Relaxed structures: Fm-3m CaF2(111) on R3m InSe(0001)

1 cell of CaF2(111) on 1 of InSe(0001), with [01-1] along [1-210]; the film is strained by +4.8% and +4.8% in the plane and −4.3% along its normal. The learned potential PET-MAD placed the film on the substrate, for up to three pairs of terminations. DFT then relaxed up to 6 Å on each side of the interface, with the rest of the substrate held and the rest of the film rigid, and the same atoms of each slab alone.

The strained slab of Fm-3m CaF2(111) alone (6 Ca and 12 F atoms), relaxed in r2SCAN+rVV10:
18
Lattice="4.022 0 0 -2.011 3.4832 0 0 0 30.24" pbc="T T F"
F 1.993 3.439 6.906
Ca 1.989 1.114 7.626
F -0.019 2.275 8.347
F 1.99 1.115 9.904
Ca -0.023 2.274 10.617
F 1.988 3.435 11.324
F -0.023 2.276 12.917
Ca 1.987 3.437 13.621
F 1.988 1.115 14.325
F 1.988 3.437 15.915
Ca 1.987 1.115 16.618
F -0.023 2.276 17.322
F 1.989 1.115 18.915
Ca -0.025 2.272 19.621
F 1.989 3.439 20.334
F -0.02 2.281 21.893
Ca 1.992 3.437 22.612
F 1.989 1.123 23.334
